Relaxed crystal structures

Na3Fe(PO4)2 (C2/c), relaxed in r2SCAN+U:
{"group": "C2/c", "cell": {"a": 9.087, "b": 5.032, "c": 13.807, "beta": 91.53}, "sites": [["Na", "4e", 0, 0.0514, 0.25], ["Na", "8f", 0.1693, 0.4554, 0.633], ["Fe", "4a", 0, 0, 0], ["P", "8f", 0.1693, 0.4783, 0.8865], ["O", "8f", 0.0759, 0.2185, 0.8839], ["O", "8f", 0.1105, 0.3298, 0.4634], ["O", "8f", 0.1669, 0.3851, 0.2888], ["O", "8f", 0.1698, 0.1028, 0.0858]]}

NaFeO2 (Pna21), relaxed in PBE0:
{"group": "Pna2_1", "cell": {"a": 5.697, "b": 7.086, "c": 5.397}, "sites": [["Fe", "4a", 0.0681, 0.1267, 0], ["Na", "4a", 0.4218, 0.1223, 0.4874], ["O", "4a", 0.0437, 0.088, 0.3406], ["O", "4a", 0.3846, 0.1627, 0.9194]]}

Fe2O3 (R-3c), relaxed in PBE0:
{"group": "R-3c", "cell": {"a": 5.028, "c": 13.743}, "sites": [["Fe", "12c", 0, 0, 0.3555], ["O", "18e", 0.3061, 0, 0.25]]}

NaFeO2 (P41212), relaxed in r2SCAN+U:
{"group": "P4_12_12", "cell": {"a": 5.562, "c": 7.186}, "sites": [["Fe", "4a", 0.1859, 0.1859, 0], ["Na", "4a", 0.802, 0.802, 0], ["O", "8b", 0.3536, 0.2783, 0.7865]]}

Na3Fe5O9 (C2/c), relaxed in r2SCAN+U:
{"group": "C2/c", "cell": {"a": 13.426, "b": 12.044, "c": 5.313, "beta": 90.66}, "sites": [["Fe", "4e", 0, 0.0655, 0.25], ["Fe", "8f", 0.1401, 0.1609, 0.7825], ["Fe", "8f", 0.1162, 0.3216, 0.2825], ["O", "8f", 0.0828, 0.0517, 0.5708], ["O", "8f", 0.094, 0.1838, 0.1152], ["O", "8f", 0.1354, 0.2984, 0.6261], ["O", "8f", 0.2702, 0.1078, 0.8308], ["O", "4e", 0, 0.4062, 0.25], ["Na", "4e", 0, 0.5942, 0.25], ["Na", "8f", 0.237, 0.0785, 0.2669]]}

Fe2O3 (Cmc21), relaxed in r2SCAN+U:
{"group": "Cmc2_1", "cell": {"a": 10.165, "b": 5.931, "c": 5.274}, "sites": [["Fe", "8b", 0.1701, 0.1568, 0.29], ["O", "8b", 0.2218, 0.1233, 0.637], ["O", "4a", 0, 0.2082, 0.2347]]}

NaFeO2 (P3121), relaxed in r2SCAN+U:
{"group": "P3_121", "cell": {"a": 5.457, "c": 6.204}, "sites": [["Fe", "3a", 0.4234, 0, "1/3"], ["Na", "3b", 0.3404, 0, "5/6"], ["O", "6c", 0.413, 0.3115, 0.2245]]}

NaFeO2 (P21/c), relaxed in r2SCAN+U:
{"group": "P2_1/c", "cell": {"a": 9.256, "b": 5.332, "c": 10.809, "beta": 125.91}, "sites": [["Fe", "4e", 0.3795, 0.2897, 0.2025], ["Fe", "4e", 0.13, 0.2459, 0.3294], ["O", "4e", 0.0051, 0.5213, 0.3329], ["O", "4e", 0.2109, 0.0713, 0.5092], ["O", "4e", 0.6034, 0.4398, 0.2962], ["O", "4e", 0.3234, 0.3692, 0.3384], ["Na", "4e", 0.1138, 0.7716, 0.0666], ["Na", "4e", 0.3581, 0.7318, 0.465]]}

Na3Fe5O9 (P21), relaxed in r2SCAN+U:
{"group": "P2_1", "cell": {"a": 5.585, "b": 5.391, "c": 16.031, "beta": 99.28}, "sites": [["Fe", "2a", 0.8412, -0.0107, 0.0072], ["Fe", "2a", 0.3837, 0, 0.1044], ["Fe", "2a", 0.9439, 0.0071, 0.2157], ["Fe", "2a", 0.8535, 0.5046, 0.3305], ["Fe", "2a", 0.4044, 0.509, 0.4426], ["Na", "2a", 0.2996, 0.4911, 0.2136], ["Na", "2a", 0.4976, 0.9968, 0.3311], ["Na", "2a", 0.0453, 0.9949, 0.4424], ["O", "2a", 0.1542, 0.8333, 0.0221], ["O", "2a", 0.3324, 0.332, 0.082], ["O", "2a", 0.7184, 0.94, 0.1103], ["O", "2a", 0.9354, 0.338, 0.2387], ["O", "2a", 0.2644, 0.9269, 0.2028], ["O", "2a", 0.8677, 0.8467, 0.3102], ["O", "2a", 0.5366, 0.4253, 0.3458], ["O", "2a", 0.4378, 0.852, 0.4598], ["O", "2a", 0.0736, 0.4291, 0.4287]]}

Fe3O3(PO4) (R3m), relaxed in r2SCAN+U:
{"group": "R3m", "cell": {"a": 8.03, "c": 6.871}, "sites": [["Fe", "9b", 0.7965, 0.2035, 0.7356], ["P", "3a", 0, 0, -0.0055], ["O", "3a", 0, 0, 0.2246], ["O", "9b", 0.5399, 0.4601, 0.8435], ["O", "9b", 0.2283, 0.7717, 0.5989]]}
